Relaxed point defects in Pb3Pd5 (Pmmn)

Each is one defect in a periodic cell, named by the atoms that it adds and removes. Nearby atoms may have rearranged, and its site needn't be the most stable one. Unless it was free, the lattice is the bulk crystal's, which may come from another functional.

One Pd vacancy (Pb24Pd39), relaxed in r2SCAN:
63
Lattice="-5.7405 0 7.8424 0 0 15.6848 0 13.4883 31.3697" pbc="T T T"
Pd -1.436 1.03 4.698
Pb -1.443 0.746 7.393
Pd -2.871 1.175 9.816
Pb -1.438 3.384 11.111
Pd -1.435 1.03 12.54
Pb -4.305 1.145 12.74
Pd -0.033 3.411 13.691
Pd -2.862 3.453 13.659
Pb -1.427 0.746 15.235
Pb -4.305 3.374 16.117
Pd -1.455 3.325 16.157
Pd -5.731 1.206 17.633
Pd -2.879 1.206 17.633
Pd -2.866 5.533 17.599
Pd -4.305 3.404 18.963
Pb -1.433 3.384 18.953
Pd -1.432 5.793 20.315
Pb -4.305 1.149 20.589
Pb -4.305 5.645 20.635
Pd -2.837 3.411 21.533
Pd -0.008 3.453 21.501
Pd -0.025 7.93 21.641
Pb -1.487 5.898 23.041
Pd -1.415 3.325 23.999
Pb -4.305 3.361 23.998
Pb -4.305 7.707 24.297
Pd -0.004 5.533 25.441
Pd -5.739 1.175 25.5
Pd -5.728 5.594 25.494
Pd -2.883 5.594 25.494
Pb -1.426 7.872 26.405
Pd -4.305 3.376 26.792
Pd -1.444 10.056 28.079
Pb -4.305 5.785 28.189
Pd -1.438 5.793 28.158
Pd -0.011 12.269 29.405
Pd -2.845 7.93 29.483
Pd -4.305 10.107 30.841
Pb -1.383 5.898 30.884
Pb -1.444 10.126 30.893
Pb -4.305 7.525 31.839
Pd -5.711 10.13 33.351
Pd -2.9 10.13 33.351
Pb -1.444 7.872 34.248
Pb -1.435 12.358 34.359
Pd -4.305 7.726 34.544
Pb -4.305 10.089 35.935
Pd -1.426 10.056 35.921
Pd -2.859 12.269 37.247
Pd -5.723 7.933 37.367
Pd -2.887 7.933 37.367
Pd -4.305 10.141 38.711
Pb -1.427 10.126 38.735
Pb -4.305 12.687 39.699
Pd -5.714 10.081 41.199
Pd -2.897 10.081 41.199
Pb -1.435 12.358 42.201
Pd -4.305 12.429 42.42
Pb -4.305 9.937 43.7
Pd -5.731 12.267 45.067
Pd -2.88 12.267 45.067
Pb -4.305 12.669 47.519
Pd -4.305 12.491 50.239
